Relaxed structures: P6/mmm TaB2(0001) on P21/m Pt6Si5(001)

8 cells of TaB2(0001) on 3 of Pt6Si5(001), with [11-20] along [100]; the film is strained by +0.2% and −1.1% in the plane and +0.6% along its normal. The learned potential PET-MAD placed the film on the substrate, for up to three pairs of terminations. DFT then relaxed up to 6 Å on each side of the interface, with the rest of the substrate held and the rest of the film rigid, and the same atoms of each slab alone.

The interface (64 B, 36 Pt, 30 Si and 32 Ta atoms), relaxed in r2SCAN+rVV10:
162
Lattice="0 6.1741 0 -10.5543 0 0 0 0 40.32" pbc="T T F"
Pt -7.912 4.612 6.543
Pt -4.394 4.612 6.543
Pt -0.876 4.612 6.543
Si -7.911 0.788 6.665
Si -4.393 0.788 6.665
Si -0.875 0.788 6.665
Pt -9.671 2.346 6.708
Pt -6.153 2.346 6.708
Pt -2.635 2.346 6.708
Si -9.672 4.36 8.081
Si -6.154 4.36 8.081
Si -2.636 4.36 8.081
Si -9.675 1.571 8.916
Si -6.157 1.571 8.916
Si -2.639 1.571 8.916
Pt -7.918 5.979 9.006
Pt -4.4 5.979 9.006
Pt -0.882 5.979 9.006
Pt -9.675 4.264 10.515
Pt -6.157 4.264 10.515
Pt -2.639 4.264 10.515
Pt -7.917 1.985 10.589
Pt -4.399 1.985 10.589
Pt -0.881 1.985 10.589
Si -7.916 5.726 11.437
Si -4.398 5.726 11.437
Si -0.879 5.726 11.437
Si -9.675 2.625 12.296
Si -6.157 2.625 12.296
Si -2.639 2.625 12.296
Pt -7.916 1.218 13.309
Pt -4.398 1.218 13.309
Pt -0.879 1.218 13.309
Pt -9.675 4.956 13.26
Pt -6.157 4.956 13.26
Pt -2.639 4.956 13.26
Si -7.916 3.55 14.274
Si -4.398 3.55 14.274
Si -0.879 3.55 14.274
Si -9.675 0.448 15.132
Si -6.157 0.448 15.132
Si -2.639 0.448 15.132
Pt -7.916 1.908 16.005
Pt -4.398 1.904 16.027
Pt -0.88 1.904 16.026
Pt -9.739 4.237 15.965
Pt -6.094 4.237 15.964
Pt -2.639 4.261 15.984
Si -7.916 4.337 17.526
Pt -9.652 0.198 17.626
Pt -6.18 0.197 17.626
Pt -2.64 0.264 17.627
Si -4.376 4.633 17.677
Si -0.903 4.636 17.678
Si -7.916 1.69 18.439
Si -4.479 1.987 18.403
Si -0.797 1.99 18.4
Pt -7.917 3.592 19.794
Pt -2.636 1.814 19.9
Si -6.317 5.282 19.947
Pt -4.394 3.917 19.999
Pt -0.887 3.921 19.998
Si -9.517 5.285 19.952
Pt -9.769 1.446 20.13
Pt -6.067 1.443 20.129
Si -2.641 5.593 20.077
Ta -7.925 1.122 22.306
Ta -5.277 2.643 22.338
Ta -0.022 2.642 22.338
Ta -2.648 4.196 22.301
Ta -7.926 4.284 22.332
Ta -5.255 5.733 22.311
Ta -0.043 5.732 22.309
Ta -2.649 1.064 22.397
B -9.684 1.115 23.885
B -6.168 1.116 23.885
B -4.406 1.109 23.899
B -0.892 1.109 23.898
B -8.802 2.673 23.86
B -7.05 2.673 23.861
B -3.526 2.651 23.899
B -1.772 2.651 23.899
B -9.689 4.213 23.872
B -6.163 4.213 23.873
B -4.405 4.199 23.912
B -0.892 4.198 23.911
B -3.528 5.725 23.916
B -1.769 5.725 23.915
B -8.814 5.763 23.888
B -7.038 5.763 23.888
Ta -7.926 1.129 25.547
Ta -2.649 1.113 25.572
Ta -5.292 2.666 25.555
Ta -0.006 2.666 25.554
Ta -7.926 4.204 25.567
Ta -2.649 4.195 25.567
Ta -5.292 5.747 25.561
Ta -0.006 5.747 25.56
B -9.685 1.116 27.212
B -6.167 1.116 27.212
B -4.408 1.116 27.212
B -0.89 1.116 27.212
B -8.806 2.66 27.212
B -7.046 2.66 27.212
B -3.528 2.66 27.212
B -1.769 2.66 27.212
B -9.685 4.203 27.212
B -6.167 4.203 27.212
B -4.408 4.203 27.212
B -0.89 4.203 27.212
B -8.806 5.747 27.212
B -7.046 5.747 27.212
B -3.528 5.747 27.212
B -1.769 5.747 27.212
Ta -7.926 1.116 28.876
Ta -2.649 1.116 28.876
Ta -5.287 2.66 28.876
Ta -0.01 2.66 28.876
Ta -7.926 4.203 28.876
Ta -2.649 4.203 28.876
Ta -5.287 5.747 28.876
Ta -0.01 5.747 28.876
B -9.686 1.116 30.524
B -6.168 1.116 30.524
B -4.409 1.116 30.524
B -0.891 1.116 30.524
B -8.806 2.659 30.524
B -7.047 2.659 30.524
B -3.529 2.659 30.524
B -1.77 2.659 30.524
B -9.686 4.203 30.524
B -6.168 4.203 30.524
B -4.409 4.203 30.524
B -0.891 4.203 30.524
B -8.806 5.747 30.524
B -7.047 5.746 30.524
B -3.529 5.747 30.524
B -1.77 5.746 30.524
Ta -7.926 1.113 32.168
Ta -2.649 1.113 32.168
Ta -5.287 2.657 32.168
Ta -0.01 2.657 32.168
Ta -7.926 4.2 32.168
Ta -2.649 4.2 32.168
Ta -5.287 5.744 32.168
Ta -0.01 5.744 32.168
B -9.685 1.113 33.805
B -6.165 1.114 33.806
B -4.408 1.113 33.805
B -0.888 1.114 33.806
B -8.803 2.658 33.806
B -7.046 2.656 33.805
B -3.526 2.658 33.806
B -1.769 2.656 33.805
B -9.685 4.2 33.805
B -6.165 4.201 33.806
B -4.408 4.2 33.805
B -0.888 4.201 33.806
B -8.803 5.745 33.806
B -7.046 5.744 33.805
B -3.526 5.745 33.806
B -1.769 5.744 33.805

The strained slab of P6/mmm TaB2(0001) alone (64 B and 32 Ta atoms), relaxed in r2SCAN+rVV10:
96
Lattice="0 6.1741 0 -10.5543 0 0 0 0 25.6" pbc="T T F"
Ta -7.927 1.103 7.099
Ta -2.65 1.103 7.099
Ta -5.288 2.647 7.099
Ta -0.011 2.647 7.099
Ta -7.927 4.19 7.099
Ta -2.65 4.19 7.099
Ta -5.288 5.734 7.099
Ta -0.011 5.734 7.099
B -9.685 1.103 8.616
B -6.169 1.103 8.617
B -4.408 1.103 8.616
B -0.892 1.103 8.616
B -8.807 2.647 8.616
B -7.046 2.647 8.616
B -3.53 2.647 8.617
B -1.769 2.647 8.616
B -9.685 4.19 8.616
B -6.169 4.19 8.617
B -4.408 4.19 8.616
B -0.892 4.19 8.616
B -8.807 5.734 8.617
B -7.046 5.734 8.616
B -3.53 5.734 8.617
B -1.769 5.734 8.616
Ta -7.927 1.103 10.283
Ta -2.65 1.103 10.283
Ta -5.288 2.647 10.283
Ta -0.011 2.647 10.283
Ta -7.927 4.19 10.283
Ta -2.65 4.19 10.283
Ta -5.288 5.734 10.283
Ta -0.011 5.734 10.283
B -9.686 1.103 11.946
B -6.168 1.103 11.946
B -4.409 1.103 11.946
B -0.891 1.103 11.946
B -8.806 2.647 11.946
B -7.047 2.647 11.946
B -3.529 2.647 11.946
B -1.77 2.647 11.946
B -9.686 4.19 11.946
B -6.168 4.19 11.946
B -4.409 4.19 11.946
B -0.891 4.19 11.946
B -8.806 5.734 11.946
B -7.047 5.734 11.946
B -3.529 5.734 11.946
B -1.77 5.734 11.946
Ta -7.927 1.103 13.61
Ta -2.65 1.103 13.61
Ta -5.288 2.647 13.61
Ta -0.011 2.647 13.61
Ta -7.927 4.19 13.61
Ta -2.65 4.19 13.61
Ta -5.288 5.734 13.61
Ta -0.011 5.734 13.61
B -9.687 1.103 15.258
B -6.169 1.103 15.258
B -4.41 1.103 15.258
B -0.892 1.103 15.258
B -8.807 2.646 15.258
B -7.048 2.646 15.258
B -3.53 2.646 15.258
B -1.771 2.646 15.258
B -9.687 4.19 15.258
B -6.169 4.19 15.258
B -4.41 4.19 15.258
B -0.892 4.19 15.258
B -8.807 5.733 15.258
B -7.048 5.733 15.258
B -3.53 5.733 15.258
B -1.771 5.733 15.258
Ta -7.927 1.1 16.902
Ta -2.65 1.1 16.902
Ta -5.288 2.644 16.902
Ta -0.011 2.644 16.902
Ta -7.927 4.187 16.902
Ta -2.65 4.187 16.902
Ta -5.288 5.731 16.902
Ta -0.011 5.731 16.902
B -9.686 1.1 18.539
B -6.166 1.101 18.54
B -4.409 1.1 18.539
B -0.889 1.101 18.54
B -8.804 2.645 18.54
B -7.047 2.643 18.539
B -3.527 2.645 18.54
B -1.77 2.643 18.539
B -9.686 4.187 18.539
B -6.166 4.188 18.54
B -4.409 4.187 18.539
B -0.889 4.188 18.54
B -8.804 5.732 18.54
B -7.047 5.731 18.539
B -3.527 5.732 18.54
B -1.77 5.731 18.539

The interface (64 B, 36 Pt, 30 Si and 32 Ta atoms), relaxed in r2SCAN+rVV10:
162
Lattice="0 6.1741 0 -10.5543 0 0 0 0 40.96" pbc="T T F"
Si -9.671 3.258 6.734
Si -6.152 3.258 6.734
Si -2.634 3.258 6.734
Si -9.671 0.713 7.304
Si -6.153 0.713 7.304
Si -2.635 0.713 7.304
Pt -7.911 4.916 7.319
Pt -4.393 4.916 7.319
Pt -0.875 4.916 7.319
Pt -7.918 0.927 9.028
Pt -4.4 0.927 9.028
Pt -0.882 0.927 9.028
Pt -9.673 3.326 9.104
Pt -6.155 3.326 9.104
Pt -2.637 3.326 9.104
Si -7.913 4.798 9.867
Si -4.395 4.798 9.867
Si -0.877 4.798 9.867
Si -9.673 1.645 10.765
Si -6.155 1.645 10.765
Si -2.637 1.645 10.765
Pt -7.916 0.27 11.803
Pt -4.398 0.27 11.803
Pt -0.879 0.27 11.803
Pt -9.675 4.007 11.754
Pt -6.157 4.007 11.754
Pt -2.639 4.007 11.754
Si -7.916 2.601 12.768
Si -4.398 2.601 12.768
Si -0.879 2.601 12.768
Si -9.675 5.674 13.626
Si -6.157 5.674 13.626
Si -2.639 5.674 13.626
Pt -7.916 0.954 14.53
Pt -4.398 0.954 14.53
Pt -0.879 0.954 14.53
Pt -9.675 3.282 14.456
Pt -6.157 3.282 14.456
Pt -2.639 3.282 14.456
Si -7.921 3.519 16.091
Si -4.391 3.52 16.09
Si -0.882 3.589 16.099
Pt -9.659 5.431 16.096
Pt -2.657 5.434 16.098
Pt -6.157 5.474 16.116
Si -0.881 0.835 16.886
Si -7.939 0.791 16.963
Si -4.373 0.788 16.966
Si -6.16 4.282 18.22
Pt -4.41 2.714 18.343
Pt -0.88 2.751 18.282
Pt -7.908 2.715 18.351
Si -9.644 4.287 18.474
Si -2.671 4.287 18.507
Pt -9.76 0.447 18.587
Pt -2.543 0.446 18.601
Pt -6.162 0.406 18.726
Pt -0.862 4.779 20.217
Pt -6.153 3.497 20.547
Si -0.909 0.944 20.567
Si -7.521 1.399 20.616
Si -4.824 1.435 20.61
Pt -9.653 2.553 20.597
Pt -2.695 2.614 20.606
Pt -8.229 5.278 20.559
Pt -4.114 5.317 20.553
Ta -6.222 5.388 22.692
Ta -8.869 0.765 22.788
Ta -3.58 0.763 22.799
Ta -0.944 2.3 22.801
Ta -8.865 3.865 22.755
Ta -3.612 3.855 22.758
Ta -0.956 5.439 22.77
Ta -6.223 2.25 22.865
B -7.117 0.742 24.35
B -7.993 2.307 24.339
B -4.464 2.306 24.346
B -7.105 3.864 24.322
B -5.356 3.864 24.331
B -1.832 3.862 24.325
B -0.071 3.864 24.328
B -9.75 5.397 24.333
B -7.983 5.394 24.337
B -4.473 5.392 24.341
B -2.708 5.393 24.335
B -5.339 0.742 24.351
B -1.826 0.767 24.356
B -0.072 0.765 24.351
B -9.745 2.314 24.35
B -2.709 2.313 24.35
Ta -8.867 0.767 26.004
Ta -3.59 0.766 26.005
Ta -6.229 2.304 25.998
Ta -0.95 2.313 25.995
Ta -8.864 3.855 26.002
Ta -3.591 3.855 26.002
Ta -6.228 5.395 26.008
Ta -0.952 5.389 26.023
B -7.108 0.763 27.661
B -5.349 0.763 27.661
B -1.831 0.763 27.661
B -0.072 0.763 27.661
B -9.746 2.307 27.661
B -7.987 2.307 27.661
B -4.469 2.307 27.661
B -2.71 2.307 27.661
B -7.108 3.851 27.661
B -5.349 3.851 27.661
B -1.831 3.851 27.661
B -0.072 3.851 27.661
B -9.746 5.394 27.661
B -7.987 5.394 27.661
B -4.469 5.394 27.661
B -2.71 5.394 27.661
Ta -8.867 0.763 29.326
Ta -3.59 0.763 29.326
Ta -6.228 2.307 29.326
Ta -0.951 2.307 29.326
Ta -8.867 3.851 29.326
Ta -3.59 3.851 29.326
Ta -6.228 5.394 29.326
Ta -0.951 5.394 29.326
B -7.109 0.763 30.974
B -5.35 0.763 30.974
B -1.832 0.763 30.974
B -0.072 0.763 30.974
B -9.747 2.307 30.974
B -7.988 2.306 30.974
B -4.47 2.307 30.974
B -2.711 2.306 30.974
B -7.109 3.85 30.974
B -5.35 3.85 30.974
B -1.832 3.85 30.974
B -0.072 3.85 30.974
B -9.747 5.394 30.974
B -7.988 5.393 30.974
B -4.47 5.394 30.974
B -2.711 5.393 30.974
Ta -8.867 0.76 32.617
Ta -3.59 0.76 32.617
Ta -6.228 2.304 32.617
Ta -0.951 2.304 32.617
Ta -8.867 3.847 32.617
Ta -3.59 3.847 32.617
Ta -6.228 5.391 32.617
Ta -0.951 5.391 32.617
B -7.106 0.761 34.255
B -5.349 0.76 34.254
B -1.829 0.761 34.255
B -0.072 0.76 34.254
B -9.744 2.305 34.255
B -7.987 2.304 34.254
B -4.467 2.305 34.255
B -2.71 2.304 34.254
B -7.106 3.848 34.255
B -5.349 3.847 34.254
B -1.829 3.848 34.255
B -0.072 3.847 34.254
B -9.744 5.392 34.255
B -7.987 5.391 34.254
B -4.467 5.392 34.255
B -2.71 5.391 34.254

The interface (64 B, 36 Pt, 30 Si and 32 Ta atoms), relaxed in r2SCAN+rVV10:
162
Lattice="0 6.1741 0 -10.5543 0 0 0 0 40.32" pbc="T T F"
Pt -7.907 2.641 6.583
Pt -4.389 2.641 6.583
Pt -0.871 2.641 6.583
Si -9.665 4.181 6.573
Si -6.147 4.181 6.573
Si -2.629 4.181 6.573
Pt -9.669 0.325 7.01
Pt -6.151 0.325 7.01
Pt -2.633 0.325 7.01
Pt -7.915 4.784 8.533
Pt -4.397 4.784 8.533
Pt -0.879 4.784 8.533
Si -7.91 0.949 8.581
Si -4.391 0.949 8.581
Si -0.873 0.949 8.581
Pt -9.671 2.506 8.88
Pt -6.152 2.506 8.88
Pt -2.634 2.506 8.88
Si -9.674 4.447 10.236
Si -6.156 4.447 10.236
Si -2.638 4.447 10.236
Pt -7.917 5.998 11.041
Pt -4.399 5.998 11.041
Pt -0.881 5.998 11.041
Si -9.675 1.69 11.078
Si -6.157 1.69 11.078
Si -2.639 1.69 11.078
Pt -9.675 4.272 12.634
Pt -6.157 4.272 12.634
Pt -2.639 4.272 12.634
Pt -7.916 1.943 12.709
Pt -4.398 1.943 12.709
Pt -0.879 1.943 12.709
Si -7.916 5.726 13.538
Si -4.398 5.726 13.538
Si -0.879 5.726 13.538
Si -9.675 2.625 14.397
Si -6.157 2.625 14.397
Si -2.639 2.625 14.397
Pt -2.637 4.963 15.292
Pt -7.916 1.202 15.355
Pt -4.41 1.227 15.404
Pt -0.868 1.229 15.404
Pt -9.683 4.947 15.391
Pt -6.148 4.947 15.39
Si -7.915 3.577 16.405
Si -4.415 3.56 16.39
Si -0.862 3.563 16.395
Si -9.667 0.361 17.282
Si -6.156 0.36 17.281
Si -2.635 0.372 17.381
Pt -2.644 4.215 17.859
Pt -7.91 1.844 18.007
Pt -4.421 1.835 18.112
Pt -0.848 1.837 18.111
Pt -9.646 4.232 18.162
Pt -6.176 4.232 18.162
Pt -9.494 0.298 19.897
Pt -6.321 0.297 19.896
Si -4.582 3.58 19.921
Si -0.677 3.572 19.927
Si -7.91 4.6 19.971
Si -4.032 0.861 20.235
Si -1.227 0.865 20.236
Si -7.905 2.109 20.321
Pt -2.626 4.984 20.351
Ta -10.537 1.968 22.223
Ta -5.278 1.967 22.222
Ta -5.245 5.031 22.174
Ta -0.016 5.032 22.175
Ta -7.908 0.362 22.299
Ta -2.63 0.484 22.4
Ta -7.907 3.502 22.368
Ta -2.63 3.453 22.399
B -9.673 0.4 23.841
B -6.142 0.4 23.841
B -9.676 3.501 23.849
B -6.139 3.5 23.849
B -4.408 0.404 23.869
B -0.853 0.405 23.869
B -8.787 1.937 23.868
B -7.027 1.937 23.868
B -3.537 1.957 23.911
B -1.724 1.957 23.911
B -4.394 3.495 23.875
B -0.867 3.496 23.875
B -8.801 5.043 23.868
B -7.014 5.043 23.868
B -3.519 5.03 23.865
B -1.742 5.03 23.865
Ta -7.907 0.394 25.543
Ta -2.631 0.402 25.541
Ta -10.533 1.954 25.541
Ta -5.282 1.954 25.541
Ta -7.907 3.498 25.548
Ta -10.551 5.039 25.538
Ta -5.264 5.039 25.538
Ta -2.63 3.483 25.557
B -9.667 0.404 27.191
B -6.148 0.404 27.191
B -4.389 0.404 27.191
B -0.871 0.404 27.191
B -8.787 1.947 27.191
B -7.028 1.947 27.191
B -3.51 1.947 27.191
B -1.751 1.947 27.191
B -9.667 3.491 27.191
B -6.148 3.491 27.191
B -4.389 3.491 27.191
B -0.871 3.491 27.191
B -8.787 5.034 27.191
B -7.028 5.034 27.191
B -3.51 5.034 27.191
B -1.751 5.034 27.191
Ta -7.908 0.404 28.855
Ta -2.63 0.404 28.855
Ta -10.546 1.947 28.855
Ta -5.269 1.947 28.855
Ta -7.908 3.491 28.855
Ta -2.63 3.491 28.855
Ta -10.546 5.034 28.855
Ta -5.269 5.034 28.855
B -9.667 0.403 30.503
B -6.149 0.403 30.503
B -4.39 0.403 30.503
B -0.872 0.403 30.503
B -8.788 1.947 30.503
B -7.029 1.946 30.503
B -3.511 1.947 30.503
B -1.752 1.946 30.503
B -9.667 3.49 30.503
B -6.149 3.49 30.503
B -4.39 3.49 30.503
B -0.872 3.49 30.503
B -8.788 5.034 30.503
B -7.029 5.034 30.503
B -3.511 5.034 30.503
B -1.752 5.034 30.503
Ta -7.908 0.4 32.147
Ta -2.63 0.4 32.147
Ta -10.546 1.944 32.147
Ta -5.269 1.944 32.147
Ta -7.908 3.488 32.147
Ta -2.63 3.488 32.147
Ta -10.546 5.031 32.147
Ta -5.269 5.031 32.147
B -9.667 0.4 33.784
B -6.146 0.402 33.785
B -4.389 0.4 33.784
B -0.869 0.402 33.785
B -8.785 1.945 33.785
B -7.028 1.944 33.784
B -3.508 1.945 33.785
B -1.751 1.944 33.784
B -9.667 3.487 33.784
B -6.146 3.489 33.785
B -4.389 3.487 33.784
B -0.869 3.489 33.785
B -8.785 5.032 33.785
B -7.028 5.031 33.784
B -3.508 5.032 33.785
B -1.751 5.031 33.784
